Relaxed structures: R-3c AlF3(01-12) on Fm-3m RbI(110)

3 cells of AlF3(01-12) on 2 of RbI(110), with [01-1-1] along [1-10]; the film is strained by +3.5% and +1.7% in the plane and +0.1% along its normal. The learned potential PET-MAD placed the film on the substrate, for up to three pairs of terminations. DFT then relaxed up to 6 Å on each side of the interface, with the rest of the substrate held and the rest of the film rigid, and the same atoms of each slab alone.

The strained slab of R-3c AlF3(01-12) alone (36 Al and 108 F atoms), relaxed in r2SCAN+rVV10:
144
Lattice="5.1726 0 0 0 14.6303 0 0 0 34.56" pbc="T T F"
F 2.363 2.776 6.841
F 2.364 7.655 6.842
F 2.364 12.531 6.838
F 3.79 1.107 8.233
F 3.789 5.983 8.232
F 3.792 10.862 8.23
F 1.14 0.967 8.252
F 1.141 5.842 8.255
F 1.139 10.722 8.251
Al 2.394 2.325 8.438
Al 2.393 7.202 8.438
Al 2.395 12.08 8.436
Al 4.984 4.798 8.759
Al 4.985 9.676 8.757
Al 4.985 14.552 8.758
F 0.967 3.465 8.869
F 3.675 3.617 8.864
F 0.964 8.341 8.869
F 3.678 8.493 8.861
F 0.965 13.217 8.87
F 3.677 13.37 8.864
F 2.426 1.943 10.276
F 2.418 6.817 10.276
F 2.424 11.702 10.275
F 5.009 0.421 10.416
F 5.009 5.298 10.416
F 5.009 10.174 10.415
F 3.904 3.443 11.768
F 1.308 3.717 11.757
F 3.903 8.322 11.772
F 1.308 8.597 11.763
F 3.9 13.201 11.767
F 1.311 13.475 11.761
Al 2.473 2.357 12.043
Al 2.472 7.234 12.043
Al 2.472 12.111 12.044
Al 5.061 4.796 12.121
Al 5.059 9.675 12.122
Al 5.06 14.55 12.121
F 3.626 1 12.406
F 1.057 1.274 12.401
F 3.627 5.878 12.403
F 1.054 6.153 12.398
F 3.624 10.754 12.406
F 1.056 11.029 12.401
F 2.507 2.797 13.825
F 5.12 4.325 13.824
F 2.507 7.674 13.825
F 5.12 9.202 13.824
F 2.507 12.551 13.825
F 5.12 14.079 13.824
F 1.519 0.925 15.243
F 4.1 1.315 15.231
F 1.519 5.802 15.243
F 4.1 6.192 15.231
F 1.519 10.679 15.243
F 4.1 11.069 15.231
Al 2.623 2.341 15.554
Al 0.037 4.78 15.554
Al 2.623 7.218 15.554
Al 0.037 9.657 15.554
Al 2.623 12.095 15.554
Al 0.037 14.534 15.554
F 1.146 3.368 15.877
F 3.73 3.756 15.862
F 1.146 8.245 15.877
F 3.73 8.633 15.862
F 1.146 13.121 15.877
F 3.73 13.51 15.862
F 0.126 0.359 17.285
F 2.738 1.887 17.285
F 0.126 5.236 17.285
F 2.738 6.764 17.285
F 0.126 10.113 17.285
F 2.738 11.64 17.285
F 4.31 3.363 18.703
F 1.718 3.754 18.692
F 4.31 8.24 18.703
F 1.718 8.63 18.692
F 4.31 13.117 18.703
F 1.718 13.507 18.692
Al 2.828 2.342 19.015
Al 0.241 4.779 19.015
Al 2.828 7.219 19.015
Al 0.241 9.656 19.015
Al 2.828 12.095 19.015
Al 0.241 14.533 19.015
F 3.937 0.929 19.337
F 1.348 1.318 19.323
F 3.937 5.806 19.337
F 1.348 6.195 19.323
F 3.937 10.683 19.337
F 1.348 11.071 19.323
F 2.917 2.797 20.746
F 0.357 4.325 20.745
F 2.917 7.674 20.746
F 0.357 9.202 20.745
F 2.917 12.551 20.746
F 0.357 14.079 20.745
F 1.928 0.925 22.164
F 4.509 1.315 22.152
F 1.928 5.802 22.164
F 4.509 6.192 22.152
F 1.928 10.679 22.164
F 4.509 11.069 22.152
Al 3.031 2.344 22.444
Al 3.031 7.221 22.444
Al 3.031 12.098 22.444
Al 0.447 4.786 22.519
Al 0.447 9.662 22.519
Al 0.447 14.539 22.519
F 1.568 3.377 22.807
F 4.148 3.739 22.798
F 1.568 8.253 22.807
F 4.148 8.616 22.798
F 1.568 13.13 22.807
F 4.148 13.492 22.798
F 3.103 1.846 24.148
F 3.103 6.723 24.148
F 3.103 11.6 24.148
F 0.502 0.321 24.29
F 0.502 5.198 24.29
F 0.502 10.075 24.29
F 4.463 3.502 25.727
F 2.003 3.708 25.707
F 4.463 8.379 25.727
F 2.003 8.585 25.707
F 4.463 13.255 25.727
F 2.003 13.461 25.707
Al 3.126 2.344 25.81
Al 3.126 7.221 25.81
Al 3.126 12.098 25.81
Al 0.547 4.818 26.146
Al 0.547 9.695 26.146
Al 0.547 14.572 26.146
F 4.293 1.129 26.342
F 1.769 1.331 26.316
F 4.293 6.005 26.342
F 1.769 6.208 26.316
F 4.293 10.882 26.342
F 1.769 11.085 26.316
F 0.599 4.371 27.751
F 0.599 9.248 27.751
F 0.599 14.125 27.751
